Relaxed structures: AuSr on amorphous HfO2

The learned potential PET-MAD made the oxide and the electrode by melting and quenching. DFT then relaxed the atoms toward forces of 0.1 eV/Å.

A periodic stack of oxide and electrode (Au17Hf42O84Sr16), relaxed in r2SCAN:
159
Lattice="10.5 0 0 0 10.5 0 0 0 25.3055" pbc="T T T"
O 0.028 9.279 0.05
Hf 0.392 4.3 0.088
O 4.215 9.677 0.136
O 4.875 4.161 0.243
O 6.738 9.213 0.243
Hf 0.755 0.643 0.32
O 6.885 5.936 0.285
O 8.734 7.626 0.297
O 8.128 0.8 0.577
O 2.453 7.651 0.637
Hf 3.877 5.978 0.731
Hf 0.301 7.412 0.847
Hf 3.318 3.039 1.194
Hf 7.161 4.104 1.151
O 4.914 1.514 1.344
Hf 6.954 7.617 1.358
O 1.325 3.395 1.76
O 0.069 5.62 1.766
O 1.93 10.22 1.802
O 8.974 3.501 1.896
O 4.946 7.439 2.019
Hf 3.545 9.102 2.005
O 10.357 0.762 2.193
O 3.595 4.902 2.384
Hf 8.502 1.387 2.573
O 10.146 8.241 2.635
O 6.792 2.775 2.758
O 6.653 5.366 2.842
O 3.45 2.495 3.066
O 6.988 0.255 3.281
Hf 0.083 4.067 3.281
O 7.457 7.909 3.312
O 4.31 10.213 3.445
Hf 5.208 1.554 3.5
O 2.42 8.293 3.529
Hf 0.681 9.826 3.508
O 9.085 2.673 4.204
O 1.475 5.397 4.2
Hf 5.662 6.706 4.209
Hf 9.214 7.269 4.242
Hf 3.144 4.087 4.333
O 9.143 5.287 4.273
O 9.303 0.092 4.471
O 1.317 2.944 4.549
Hf 7.387 4.074 4.466
O 5.357 3.38 4.769
O 1.862 0.074 4.998
O 3.921 6.02 4.97
O 0.349 8.189 5.05
Hf 7.246 9.688 5.05
Hf 2.056 7.102 5.175
O 5.547 8.505 5.157
O 6.721 5.73 5.518
Hf 3.883 9.972 5.469
O 5.749 0.63 5.552
O 8.351 8.132 5.765
Hf 9.007 1.637 6.01
Hf 1.933 1.804 6.083
O 7.723 3.173 6.318
O 3.183 3.457 6.388
O 3.107 8.344 6.369
Hf 4.881 2.315 6.508
O 7.998 0.121 6.792
O 3.5 0.819 7.041
O 0.176 1.436 6.985
Sr 10.145 9.093 7.248
Au 0.921 6.184 7.828
Sr 4.112 6.593 7.804
Sr 7.781 5.146 8.057
Au 5.568 2.962 9.024
Sr 6.829 10.481 9.129
Au 9.027 7.834 9.824
Au 6.147 7.735 10.118
Au 10.268 4.969 10.161
Au 5.131 5.184 10.509
Sr 2.613 3.344 10.791
Sr 1.408 7.502 11.032
Au 7.786 5.789 11.535
Au 5.567 9.774 12.089
Sr 6.544 2.805 12.192
Au 3.753 1.185 12.851
Sr 8.482 8.854 12.907
Sr 9.935 4.479 13.397
Sr 5.018 6.582 13.372
Au 2.184 3.104 14.074
Au 0.605 7.529 14.13
Au 8.74 1.6 14.577
Sr 1.137 0.257 14.734
Sr 5.906 0.524 15.024
Au 6.721 8.145 15.43
Au 7.03 3.708 15.526
Au 0.762 3.998 16.301
Au 8.991 9.712 16.281
Sr 3.841 3.697 16.684
Sr 9.058 6.383 16.687
Au 5.967 5.952 16.936
Sr 9.195 2.259 18.07
O 0.749 7.003 18.202
O 0.87 0.186 18.499
Sr 6.672 8.886 18.512
O 3.63 2.037 18.623
Hf 10.472 8.8 18.585
O 3.178 5.241 18.671
Hf 1.254 5.182 18.818
O 8.731 7.72 19.017
O 0.899 3.06 19.487
Hf 4.796 6.046 19.522
Hf 1.989 1.37 19.633
O 7.314 2.129 19.742
O 4.543 8.105 19.681
Hf 5.2 2.227 19.932
O 5.652 4.222 19.876
O 9.116 4.232 19.946
O 5.663 0.223 20.073
O 10.483 8.564 20.573
O 6.674 6.446 20.735
O 2.169 9.96 20.675
Hf 4.121 9.646 20.812
O 9.475 0.572 20.895
O 1.253 5.191 20.947
Hf 7.435 4.295 21.027
O 7.436 9.229 20.979
Hf 8.649 7.674 21.084
O 3.685 1.43 21.161
Hf 7.557 0.726 21.261
Hf 0.006 3.543 21.351
O 4.019 6.006 21.527
O 1.152 1.737 21.686
O 6.157 2.611 21.856
Hf 0.369 10.056 21.951
O 8.89 5.761 22.05
O 8.703 2.893 22.251
Hf 5.617 6.934 22.524
O 4.569 8.816 22.546
Hf 2.289 5.456 22.677
O 9.584 8.633 22.801
O 3.494 3.693 22.941
Hf 2.738 1.77 23.043
O 6.499 5.042 22.986
O 1.965 7.359 23.049
O 0.818 3.996 23.214
O 7.328 7.69 23.295
O 7.38 0.44 23.388
Hf 5.385 3.42 23.547
O 2.061 10.261 23.45
O 9.944 0.505 23.721
O 4.663 1.43 23.76
Hf 8.47 6.088 24.011
Hf 3.135 8.578 24.037
Hf 8.649 2.125 24.161
O 4.45 6.822 24.231
Hf 8.615 9.411 24.383
O 10.455 6.19 24.54
O 8.687 4.223 24.784
O 6.744 2.629 24.908
O 2.357 1.879 25.079
O 2.376 4.955 25.139
Hf 5.848 0.562 25.174
O 10.306 2.368 25.226

A periodic stack of oxide and electrode (Au17Hf42O84Sr16), relaxed in r2SCAN:
159
Lattice="10.5 0 0 0 10.5 0 0 0 24.2988" pbc="T T T"
Hf 3.324 9.212 0.012
Hf 3.335 4.05 0.124
Hf 8.357 4.577 0.135
Hf 6.044 1.86 0.151
Hf 8.423 9.337 0.227
Hf 5.663 6.721 0.461
O 9.764 7.813 0.517
O 1.937 0.21 0.552
O 4.549 0.367 0.963
O 7.208 0.406 1.025
O 1.783 5.242 1.02
O 1.756 7.926 1.052
O 6.867 8.331 1.158
O 5.035 3.182 1.281
O 7.087 5.514 1.441
O 10.48 2.2 1.577
O 4.302 8.169 1.571
O 4.294 5.567 1.711
O 2.666 2.896 1.822
O 9.576 4.767 1.782
O 9.387 10.011 1.978
Hf 2.785 0.79 2.334
Hf 5.849 9.77 2.295
Hf 8.543 1.47 2.357
Hf 0.844 3.933 2.415
Hf 2.839 6.827 2.351
Hf 10.494 8.302 2.511
O 1.521 9.767 2.987
Hf 4.538 3.96 3.113
Hf 7.99 5.241 3.276
O 6.847 0.844 3.35
O 1.095 6.651 3.393
O 8.972 7.071 3.37
O 4.147 10.285 3.438
O 8.343 3.248 3.715
O 2.666 4.637 3.801
O 1.842 1.601 3.899
O 5.931 5.06 3.987
O 6.263 8.96 4.093
O 3.395 7.475 4.218
O 9.302 0.87 4.417
O 0.297 3.745 4.372
O 10.227 8.905 4.511
O 4.327 2.667 4.636
Hf 0.935 10.467 4.817
Hf 4.353 9.038 5.139
Hf 7.382 10.491 5.124
O 7.902 5.838 5.255
Hf 2.064 6.127 5.298
Hf 9.369 2.636 5.402
Hf 2.195 2.987 5.395
Hf 9.146 7.47 5.479
O 2.504 9.798 5.884
O 5.527 0.083 6.078
O 0.647 1.671 6.124
O 3.876 5.684 6.121
Hf 5.915 5.829 6.067
O 7.492 1.827 6.174
O 0.417 6.928 6.239
O 8.186 9.054 6.261
Hf 5.28 2.11 6.44
O 5.381 7.787 6.352
O 1.638 4.548 6.549
O 3.291 2.303 6.933
O 5.804 3.973 6.97
Sr 2.074 0.634 8.156
Sr 3.572 4.42 8.238
Sr 6.416 9.13 8.165
Sr 0.202 5.835 8.443
Au 7.709 6.353 8.42
Sr 7.591 3.173 8.715
Au 5.143 1.392 9.361
Au 0.299 2.966 9.644
Au 5.394 6.586 9.885
Au 8.559 8.119 10.443
Au 2.657 6.473 10.453
Au 5.283 3.928 10.879
Au 7.156 0.126 10.991
Au 2.986 0.516 11.128
Sr 0.847 8.604 11.888
Sr 2.319 3.712 12.024
Sr 9.683 1.518 12.221
Sr 7.637 5.619 12.215
Sr 4.801 8.543 12.176
Sr 5.457 1.87 13.122
Au 8.463 9.119 13.104
Au 10.28 4.555 13.575
Au 4.707 5.297 13.602
Au 2.059 6.4 13.613
Au 2.227 0.947 13.754
Au 8.178 2.929 14.493
Au 6.574 7.615 14.625
Au 0.122 10.099 14.948
Sr 9.784 7.076 15.383
Sr 7.671 0.013 15.935
Sr 0.681 2.904 16.017
Sr 3.7 7.56 15.965
Sr 6.332 4.761 16.224
Hf 0.823 9.514 17.544
O 0.302 7.553 17.572
O 2.869 9.236 17.599
O 2.553 3.724 17.832
O 9.405 3.185 17.889
O 4.626 6.071 17.957
O 4.358 1.172 18.125
O 7.685 6.009 18.124
O 9.294 9.916 18.137
O 0.872 1.131 18.168
O 7.46 1.034 18.344
O 6.02 8.633 18.313
O 6.555 3.678 18.434
Hf 2.594 2.022 18.824
Hf 9.428 1.443 18.899
Hf 4.323 9.703 18.909
Hf 8.366 4.398 19.151
Hf 3.455 4.987 19.182
Hf 5.882 2.04 19.29
Hf 6.148 6.652 19.26
Hf 7.716 9.489 19.426
Hf 0.304 7.142 19.543
O 2.044 6.171 19.646
O 1.025 9.059 19.65
O 8.892 7.878 19.992
O 4.058 2.968 20.067
O 5.886 0.052 20.167
O 2.964 0.504 20.185
O 9.991 5.335 20.2
O 9.214 2.833 20.467
O 4.888 5.513 20.537
O 8.642 0.354 20.627
O 1.632 2.931 20.616
O 3.933 8.684 20.579
O 7.373 5.443 20.733
O 6.568 8.022 20.739
O 6.641 2.768 20.995
Hf 2.095 9.409 21.297
Hf 0.361 4.153 21.663
Hf 8.368 7.006 21.825
Hf 3.045 1.848 21.879
Hf 5.676 9.438 21.999
Hf 8.24 1.774 22.053
Hf 5.86 4.519 22.063
O 1.308 0.585 22.209
O 1.64 5.325 22.605
O 3.807 10.439 22.59
O 6.565 0.66 22.775
O 7.712 8.652 22.767
O 4.518 2.875 22.929
O 2.169 8.233 22.933
O 9.815 2.955 22.997
O 9.569 5.618 23.053
O 7 5.95 23.22
O 7.157 3.306 23.331
O 1.985 2.793 23.402
O 4.964 8.225 23.431
O 9.258 0.499 23.525
O 4.587 5.374 23.501
Hf 0.8 6.859 23.616
Hf 0.508 1.403 23.962
